Relaxed point defects in TmHfN2 (P63/mmc)

Each is one defect in a periodic cell, named by the atoms that it adds and removes. Nearby atoms may have rearranged, and its site needn't be the most stable one. Unless it was free, the lattice is the bulk crystal's, which may come from another functional.

One N vacancy (Hf18N35Tm18, net moment 5.9 μB), relaxed in r2SCAN:
71
Lattice="-9.7109 0 0 4.8554 -8.4099 0 0 0 10.9955" pbc="T T T"
Tm -1.62 -8.409 0.003
Tm 1.62 -8.409 0.003
Tm 0 -5.609 0.007
Tm -8.09 -2.802 0.007
Tm -4.855 -2.805 0.003
Tm -1.62 -2.802 0.007
N -1.623 -6.542 1.401
N 1.623 -6.542 1.401
N -6.471 -3.741 1.401
N -3.24 -3.741 1.401
N 0 -3.738 1.4
N -8.094 -0.93 1.401
N -4.855 -0.934 1.405
N -1.617 -0.93 1.401
Hf 0 -7.48 2.747
Hf -1.625 -4.676 2.739
Hf 1.625 -4.676 2.739
Hf -6.47 -1.866 2.747
Hf -3.241 -1.866 2.747
Hf 0 -1.861 2.739
Hf -3.201 -7.496 2.788
Hf 3.201 -7.496 2.788
Hf -4.855 -4.631 2.788
N -4.855 -6.541 4.028
N -1.624 -6.546 4.097
N 1.624 -6.546 4.097
N -6.467 -3.74 4.097
N -3.244 -3.74 4.097
N 0 -3.738 4.093
N -8.091 -0.928 4.097
N -4.855 -0.934 4.1
N -1.62 -0.928 4.097
Tm -3.238 -5.607 5.508
Tm 0 -5.604 5.494
Tm 3.238 -5.607 5.508
Tm -4.855 -2.797 5.508
Tm -1.616 -2.805 5.494
Tm 1.616 -2.805 5.494
Tm -6.469 -0.003 5.508
Tm -3.242 -0.003 5.508
Tm 0 0.001 5.508
N -3.238 -7.475 6.901
N 0 -7.47 6.902
N 3.238 -7.475 6.901
N -4.855 -4.673 6.901
N -1.615 -4.67 6.904
N 1.615 -4.67 6.904
N -6.479 -1.872 6.902
N -3.232 -1.872 6.902
N 0 -1.873 6.904
Hf -1.617 -6.55 8.245
Hf 1.617 -6.55 8.245
Hf -4.855 -6.541 8.249
Hf -6.467 -3.731 8.245
Hf -3.244 -3.731 8.245
Hf 0 -3.738 8.247
Hf -8.083 -0.931 8.245
Hf -1.628 -0.931 8.245
Hf -4.855 -0.934 8.253
N -3.238 -7.475 9.597
N 0 -7.472 9.592
N 3.238 -7.475 9.597
N -4.855 -4.673 9.597
N -1.623 -4.675 9.597
N 1.623 -4.675 9.597
N -6.477 -1.871 9.592
N -3.234 -1.871 9.592
N 0 -1.863 9.597
Tm -3.196 -5.583 10.946
Tm 3.196 -5.583 10.946
Tm 0 -0.047 10.946
